Relaxed structures from a DFT study of P on Si's site next to a vacancy of Si in SiC (P63mc); 4H polytype

They can include metastable forms, forms that only their symmetry keeps from distorting, and reference structures, such as a clean host or a free molecule. Many lattices were held, and may come from another functional. Learned potentials proposed many of the starting structures, and made any amorphous part.

A supercell with the defect (48 C, 1 P and 46 Si atoms, net moment 3 μB), relaxed in r2SCAN:
95
Lattice="9.2337 5.3311 0 -9.2337 5.3311 0 0 5.3311 10.0772" pbc="T T T"
Si -4.606 2.673 0.011
Si -1.55 2.673 0.011
Si 1.532 2.661 0.006
Si 4.603 2.672 0.013
Si -6.16 5.333 0.005
Si -3.077 5.34 0.003
Si -0.003 5.334 0.004
Si 3.077 5.32 0.014
P 6.154 5.331 0.026
Si -1.528 8.013 0.015
Si 1.541 7.996 0.009
Si -0.008 10.643 0.018
C 6.055 5.386 1.777
C -1.54 7.837 1.839
C 0.143 10.744 1.839
C -1.538 2.669 1.89
C 1.54 2.673 1.894
C -6.148 5.329 1.893
C -3.084 5.325 1.891
C 0.005 5.324 1.892
C 3.077 5.326 1.896
C -4.622 7.992 1.892
C 1.545 7.993 1.896
C 4.621 7.998 1.893
Si -0.008 1.775 2.528
Si -4.616 4.442 2.52
Si -1.538 4.447 2.519
Si 1.539 4.442 2.524
Si 4.636 4.434 2.508
Si -6.161 7.104 2.521
Si -3.081 7.116 2.525
Si 0.005 7.116 2.529
Si 3.084 7.104 2.522
Si 6.171 7.093 2.506
Si 1.534 9.765 2.53
C -1.537 4.44 4.414
C 1.542 4.442 4.419
C -6.154 7.107 4.416
C -3.081 7.103 4.414
C 0.007 7.101 4.419
C 3.081 7.107 4.417
C 6.157 7.1 4.4
C -4.61 9.775 4.401
C 1.547 9.771 4.419
C 4.619 9.77 4.414
C 0.002 12.444 4.418
C -1.536 9.771 4.596
Si -3.078 5.33 5.026
Si 0.001 5.33 5.038
Si 3.083 5.331 5.033
Si -7.694 7.997 5.038
Si -4.613 8 5.031
Si -1.537 7.988 5.024
Si 1.54 7.998 5.039
Si 4.62 7.994 5.032
Si 7.693 7.993 5.033
Si -3.078 10.662 5.026
Si 0.008 10.665 5.026
Si 3.08 10.662 5.037
C -0.005 5.33 6.933
C -4.617 7.998 6.926
C -1.541 7.984 6.939
C 1.539 7.998 6.926
C 4.619 7.999 6.929
C -6.155 10.662 6.925
C -3.088 10.666 6.93
C 0.009 10.666 6.934
C 3.08 10.664 6.93
C 6.154 10.662 6.916
C -1.545 13.33 6.929
C 1.539 13.329 6.928
Si -1.551 6.211 7.549
Si 6.153 8.897 7.545
Si -1.542 11.549 7.549
Si 4.621 11.55 7.537
Si 1.538 6.222 7.552
Si -6.157 8.887 7.556
Si -3.078 8.89 7.553
Si -0.003 8.886 7.553
Si 3.075 8.886 7.556
Si -4.619 11.554 7.559
Si 1.541 11.554 7.561
Si -0.001 14.215 7.557
C 1.527 6.221 9.441
C -1.545 11.562 9.44
C -1.597 6.187 9.474
C -6.15 8.879 9.453
C -3.08 8.891 9.452
C -0.01 8.877 9.452
C 3.072 8.886 9.454
C 6.151 8.95 9.47
C 4.662 11.526 9.452
C -4.617 11.566 9.454
C 1.551 11.552 9.458
C 0.002 14.215 9.451

A supercell with the defect (48 C, 1 P and 46 Si atoms, net moment 3 μB), relaxed in HSE06:
95
Lattice="9.2337 5.3311 0 -9.2337 5.3311 0 0 5.3311 10.0772" pbc="T T T"
Si -4.606 2.673 0.011
Si -1.55 2.673 0.01
Si 1.532 2.661 0.005
Si 4.604 2.672 0.013
Si -6.16 5.334 0.005
Si -3.077 5.34 0.003
Si -0.003 5.334 0.003
Si 3.078 5.321 0.014
P 6.153 5.331 0.024
Si -1.529 8.013 0.012
Si 1.541 7.997 0.008
Si -0.008 10.645 0.015
C 6.057 5.385 1.776
C -1.541 7.837 1.838
C 0.143 10.745 1.839
C -1.539 2.67 1.89
C 1.54 2.673 1.894
C -6.148 5.329 1.893
C -3.084 5.325 1.892
C 0.005 5.324 1.892
C 3.077 5.326 1.897
C -4.622 7.992 1.892
C 1.545 7.993 1.896
C 4.621 7.998 1.893
Si -0.007 1.778 2.528
Si -4.616 4.441 2.52
Si -1.538 4.447 2.518
Si 1.539 4.442 2.523
Si 4.636 4.435 2.507
Si -6.161 7.104 2.521
Si -3.083 7.114 2.525
Si 0.006 7.114 2.529
Si 3.084 7.104 2.522
Si 6.17 7.092 2.505
Si 1.537 9.765 2.53
C -1.537 4.44 4.414
C 1.541 4.442 4.419
C -6.154 7.107 4.416
C -3.081 7.102 4.415
C 0.006 7.101 4.419
C 3.081 7.107 4.417
C 6.156 7.1 4.4
C -4.61 9.775 4.401
C 1.547 9.771 4.419
C 4.619 9.77 4.415
C 0.002 12.444 4.419
C -1.536 9.77 4.599
Si -3.078 5.329 5.025
Si 0.001 5.329 5.038
Si 3.083 5.331 5.032
Si -7.694 7.997 5.038
Si -4.613 7.999 5.031
Si -1.538 7.985 5.026
Si 1.54 7.997 5.038
Si 4.62 7.994 5.032
Si 7.693 7.993 5.033
Si -3.08 10.662 5.028
Si 0.01 10.666 5.028
Si 3.081 10.662 5.036
C -0.005 5.33 6.933
C -4.617 7.998 6.926
C -1.541 7.984 6.939
C 1.539 7.998 6.926
C 4.619 7.999 6.93
C -6.155 10.662 6.925
C -3.088 10.667 6.931
C 0.009 10.667 6.935
C 3.08 10.664 6.93
C 6.154 10.662 6.916
C -1.545 13.33 6.929
C 1.539 13.329 6.928
Si 6.152 8.897 7.546
Si -1.542 11.548 7.549
Si 4.621 11.551 7.537
Si -1.551 6.211 7.55
Si 1.538 6.222 7.552
Si -6.157 8.887 7.556
Si -3.078 8.89 7.553
Si -0.003 8.886 7.553
Si 3.075 8.887 7.556
Si -4.62 11.554 7.559
Si 1.541 11.554 7.561
Si -0.001 14.215 7.557
C 1.527 6.221 9.441
C -1.545 11.562 9.44
C -1.599 6.186 9.474
C -6.15 8.879 9.453
C -3.08 8.891 9.452
C -0.01 8.877 9.452
C 3.072 8.886 9.454
C 6.151 8.952 9.47
C 4.664 11.525 9.452
C -4.617 11.566 9.454
C 1.551 11.552 9.458
C 0.002 14.215 9.451

A supercell with the defect (48 C, 1 P and 46 Si atoms, net moment 3 μB), relaxed in PBEsol:
95
Lattice="9.2337 5.3311 0 -9.2337 5.3311 0 0 5.3311 10.0772" pbc="T T T"
Si -4.605 2.672 0.01
Si -1.549 2.672 0.01
Si 1.531 2.66 0.006
Si 4.605 2.672 0.013
Si -6.161 5.333 0.006
Si -3.076 5.34 0.004
Si -0.002 5.335 0.003
Si 3.079 5.32 0.013
P 6.154 5.33 0.016
Si -1.527 8.016 0.022
Si 1.541 7.996 0.009
Si -0.009 10.641 0.025
C 6.05 5.388 1.774
C -1.54 7.861 1.85
C 0.123 10.732 1.85
C -1.537 2.671 1.89
C 1.539 2.671 1.895
C -6.149 5.327 1.893
C -3.082 5.326 1.892
C 0.006 5.326 1.893
C 3.08 5.325 1.897
C -4.623 7.989 1.892
C 1.547 7.991 1.896
C 4.622 7.996 1.893
Si -0.01 1.769 2.53
Si -4.616 4.443 2.522
Si -1.536 4.449 2.519
Si 1.538 4.441 2.525
Si 4.633 4.428 2.512
Si -6.162 7.101 2.522
Si -3.077 7.12 2.526
Si 0.002 7.122 2.529
Si 3.084 7.104 2.524
Si 6.174 7.098 2.51
Si 1.528 9.765 2.53
C -1.536 4.44 4.413
C 1.543 4.441 4.42
C -6.153 7.106 4.417
C -3.08 7.101 4.415
C 0.008 7.1 4.419
C 3.082 7.106 4.418
C 6.158 7.101 4.401
C -4.61 9.774 4.402
C 1.55 9.77 4.42
C 4.62 9.769 4.415
C 0.004 12.445 4.42
C -1.534 9.77 4.572
Si -3.076 5.33 5.026
Si 0.002 5.33 5.039
Si 3.084 5.33 5.034
Si -7.693 7.997 5.039
Si -4.612 7.998 5.032
Si -1.536 7.992 5.017
Si 1.54 7.997 5.039
Si 4.621 7.993 5.033
Si 7.695 7.993 5.034
Si -3.073 10.659 5.022
Si 0.005 10.663 5.02
Si 3.081 10.661 5.037
C -0.004 5.329 6.933
C -4.617 7.998 6.927
C -1.54 7.985 6.936
C 1.54 7.997 6.927
C 4.619 7.999 6.93
C -6.154 10.661 6.925
C -3.087 10.666 6.928
C 0.009 10.666 6.932
C 3.081 10.663 6.931
C 6.155 10.661 6.916
C -1.544 13.329 6.929
C 1.54 13.328 6.928
Si -1.549 6.211 7.548
Si 6.154 8.895 7.546
Si -1.54 11.548 7.548
Si 4.622 11.55 7.536
Si 1.538 6.221 7.553
Si -6.156 8.886 7.556
Si -3.076 8.89 7.551
Si -0.003 8.887 7.551
Si 3.075 8.886 7.556
Si -4.619 11.553 7.558
Si 1.542 11.554 7.559
Si 0 14.214 7.558
C 1.526 6.219 9.443
C -1.545 11.564 9.441
C -1.598 6.186 9.473
C -6.149 8.878 9.454
C -3.079 8.892 9.451
C -0.01 8.877 9.451
C 3.072 8.885 9.454
C 6.152 8.951 9.47
C 4.665 11.525 9.453
C -4.617 11.565 9.454
C 1.552 11.552 9.457
C 0.003 14.214 9.45

A supercell with the defect (48 C, 1 P and 46 Si atoms, net moment 3 μB), relaxed in RPBE:
95
Lattice="9.2337 5.3311 0 -9.2337 5.3311 0 0 5.3311 10.0772" pbc="T T T"
Si -4.606 2.673 0.01
Si -1.549 2.673 0.01
Si 1.531 2.66 0.006
Si 4.604 2.671 0.012
Si -6.161 5.333 0.006
Si -3.076 5.34 0.003
Si -0.003 5.335 0.003
Si 3.078 5.32 0.013
P 6.156 5.33 0.021
Si -1.527 8.015 0.022
Si 1.541 7.996 0.009
Si -0.009 10.641 0.025
C 6.062 5.381 1.783
C -1.537 2.67 1.89
C 1.538 2.67 1.895
C -6.15 5.327 1.893
C -3.082 5.327 1.892
C 0.006 5.327 1.893
C 3.08 5.325 1.897
C -1.54 7.867 1.852
C -4.622 7.99 1.892
C 1.546 7.992 1.896
C 4.623 7.996 1.893
C 0.116 10.728 1.852
Si -0.011 1.769 2.529
Si -4.616 4.442 2.522
Si -1.537 4.449 2.519
Si 1.538 4.442 2.525
Si 4.635 4.429 2.512
Si -6.162 7.102 2.522
Si -3.077 7.121 2.526
Si 0.001 7.122 2.529
Si 3.084 7.104 2.524
Si 6.175 7.096 2.51
Si 1.527 9.765 2.53
C -1.536 4.44 4.413
C 1.542 4.442 4.419
C -6.154 7.106 4.417
C -3.08 7.102 4.415
C 0.008 7.101 4.419
C 3.082 7.107 4.418
C 6.158 7.101 4.401
C -4.61 9.774 4.402
C 1.548 9.77 4.419
C 4.62 9.769 4.415
C 0.003 12.444 4.419
C -1.535 9.771 4.564
Si -3.076 5.33 5.025
Si 0.002 5.33 5.038
Si 3.083 5.33 5.034
Si -7.693 7.997 5.038
Si -4.612 7.998 5.032
Si -1.536 7.992 5.017
Si 1.54 7.997 5.039
Si 4.621 7.993 5.033
Si 7.695 7.993 5.034
Si -3.073 10.659 5.022
Si 0.005 10.663 5.019
Si 3.081 10.661 5.037
C -0.004 5.329 6.933
C -4.617 7.998 6.927
C -1.54 7.986 6.935
C 1.54 7.997 6.927
C 4.619 7.999 6.93
C -6.155 10.661 6.926
C -3.086 10.666 6.928
C 0.008 10.666 6.931
C 3.081 10.663 6.931
C 6.155 10.661 6.916
C -1.544 13.33 6.929
C 1.54 13.328 6.929
Si -1.549 6.212 7.548
Si 6.154 8.895 7.546
Si -1.541 11.549 7.548
Si 4.622 11.55 7.537
Si 1.537 6.221 7.553
Si -6.156 8.886 7.556
Si -3.076 8.89 7.551
Si -0.003 8.887 7.552
Si 3.075 8.886 7.557
Si -4.619 11.553 7.558
Si 1.541 11.554 7.559
Si 0 14.215 7.558
C 1.525 6.219 9.444
C -1.545 11.564 9.441
C -1.595 6.187 9.472
C -6.15 8.878 9.453
C -3.079 8.892 9.451
C -0.009 8.878 9.451
C 3.072 8.885 9.454
C 6.152 8.948 9.47
C 4.662 11.526 9.454
C -4.617 11.565 9.453
C 1.552 11.552 9.457
C 0.003 14.214 9.451

A supercell with the defect (80 C, 1 P and 78 Si atoms, net moment 3 μB), relaxed in r2SCAN:
159
Lattice="-6.1558 10.6622 0 7.6948 -2.6655 -10.0772 -12.3116 -5.3311 0" pbc="T T T"
Si -6.152 -5.333 -10.076
Si -3.079 -5.342 -10.065
P -0.001 -5.33 -10.05
Si -4.614 -2.664 -10.074
Si -1.53 -2.657 -10.066
Si 1.528 -2.66 -10.063
Si 4.614 -2.671 -10.071
Si -6.153 0.002 -10.072
Si -3.079 0.005 -10.074
Si 0.001 0.006 -10.075
Si -7.706 2.67 -10.064
Si -4.607 2.681 -10.06
Si -1.539 2.666 -10.07
Si -3.087 5.313 -10.061
Si -0.009 5.33 -10.073
Si 1.532 7.993 -10.074
C -6.254 5.387 -8.301
C -6.156 -5.328 -8.188
C -3.085 -5.336 -8.185
C -7.696 -2.669 -8.189
C -4.615 -2.665 -8.187
C -1.537 -2.66 -8.186
C 1.539 -2.661 -8.187
C 4.62 -2.654 -8.185
C -9.231 0.001 -8.189
C -6.164 -0.009 -8.185
C -3.073 -0.005 -8.187
C 0.002 0.002 -8.187
C 3.077 -0.001 -8.189
C -4.62 2.505 -8.239
C -10.775 2.665 -8.187
C -7.698 2.662 -8.187
C -1.535 2.664 -8.185
C 1.541 2.666 -8.188
C 0.009 5.33 -8.186
C -2.936 5.415 -8.241
Si -4.622 -6.221 -7.556
Si -6.155 -3.553 -7.56
Si -3.076 -3.555 -7.559
Si 0.017 -3.571 -7.572
Si -7.697 -0.892 -7.56
Si -4.617 -0.885 -7.558
Si -1.537 -0.887 -7.556
Si 1.538 -0.886 -7.555
Si 4.617 -0.884 -7.558
Si -9.237 1.777 -7.556
Si -6.158 1.782 -7.55
Si 0.001 1.779 -7.556
Si 3.076 1.775 -7.561
Si -7.676 4.437 -7.573
Si 1.542 4.443 -7.558
Si -3.085 7.108 -7.551
Si -0.004 7.106 -7.557
Si -3.075 1.791 -7.548
Si -1.545 4.434 -7.548
C -7.695 -6.217 -5.662
C -9.236 -3.556 -5.664
C -6.156 -3.553 -5.664
C -3.08 -3.553 -5.663
C -10.77 -0.888 -5.662
C -7.696 -0.89 -5.664
C -4.617 -0.888 -5.662
C -1.537 -0.89 -5.662
C 1.539 -0.89 -5.66
C -12.312 1.777 -5.662
C -9.234 1.779 -5.662
C -6.161 1.771 -5.66
C -3.072 1.773 -5.659
C 0.001 1.777 -5.66
C -10.775 4.443 -5.661
C -7.691 4.446 -5.678
C -1.532 4.441 -5.659
C -6.156 7.101 -5.678
C -3.077 7.113 -5.662
C -4.615 4.439 -5.478
Si -7.696 -2.666 -5.051
Si -3.069 5.334 -5.051
Si -6.157 -5.329 -5.039
Si -4.618 -2.664 -5.04
Si -1.536 -2.669 -5.046
Si -9.233 0.001 -5.041
Si -6.156 -0.002 -5.04
Si -3.075 0 -5.041
Si 0.001 0 -5.038
Si 3.078 0 -5.039
Si -10.773 2.665 -5.039
Si -7.69 2.669 -5.044
Si -4.615 2.655 -5.05
Si -1.539 2.666 -5.036
Si 1.539 2.666 -5.041
Si -9.231 5.331 -5.046
Si -6.157 5.331 -5.05
Si 0.002 5.331 -5.04
Si -4.617 7.991 -5.043
Si -1.54 7.997 -5.041
C -7.697 -2.666 -3.162
C -3.077 -0.002 -3.152
C -13.851 2.666 -3.153
C -10.772 2.665 -3.151
C -7.695 2.667 -3.152
C -9.235 5.331 -3.154
C -7.695 7.995 -3.155
C -4.618 7.996 -3.152
C -9.232 -5.329 -3.144
C -10.771 -2.666 -3.148
C -4.622 -2.665 -3.146
C -12.309 0 -3.149
C -9.232 0 -3.148
C -6.158 -0.006 -3.144
C 0 -0.001 -3.149
C -4.616 2.653 -3.142
C -1.536 2.665 -3.147
C -12.316 5.334 -3.145
C -6.164 5.335 -3.144
C -3.07 5.334 -3.143
Si -10.775 -4.444 -2.518
Si -7.697 -4.432 -2.529
Si -12.31 -1.776 -2.52
Si -9.229 -1.779 -2.538
Si -6.166 -1.783 -2.53
Si -3.076 -1.776 -2.525
Si -13.847 0.889 -2.516
Si -10.773 0.888 -2.52
Si -7.694 0.892 -2.521
Si -4.615 0.881 -2.517
Si -1.54 0.887 -2.518
Si -15.388 3.552 -2.522
Si -12.313 3.552 -2.523
Si -9.233 3.555 -2.52
Si -6.152 3.555 -2.523
Si -3.078 3.553 -2.522
Si -10.772 6.218 -2.519
Si -7.697 6.22 -2.516
Si -4.616 6.217 -2.523
Si -6.157 8.883 -2.52
C -10.775 -4.444 -0.622
C -12.297 -1.776 -0.624
C -9.188 -1.803 -0.625
C -6.214 -1.808 -0.606
C -13.846 0.89 -0.62
C -10.767 0.882 -0.625
C -7.694 0.892 -0.624
C -4.624 0.872 -0.622
C -1.541 0.887 -0.623
C -3.075 3.55 -0.624
C -15.382 3.566 -0.626
C -12.317 3.561 -0.636
C -9.233 3.556 -0.624
C -6.153 3.555 -0.625
C -10.773 6.218 -0.627
C -7.698 6.22 -0.621
C -4.613 6.223 -0.625
C -13.854 6.284 -0.606
C -9.246 8.887 -0.636
C -6.16 8.884 -0.624
Si -16.929 2.669 0.001
Si -4.618 2.661 0
Si -6.155 5.334 0
Si -3.077 5.33 -0.001
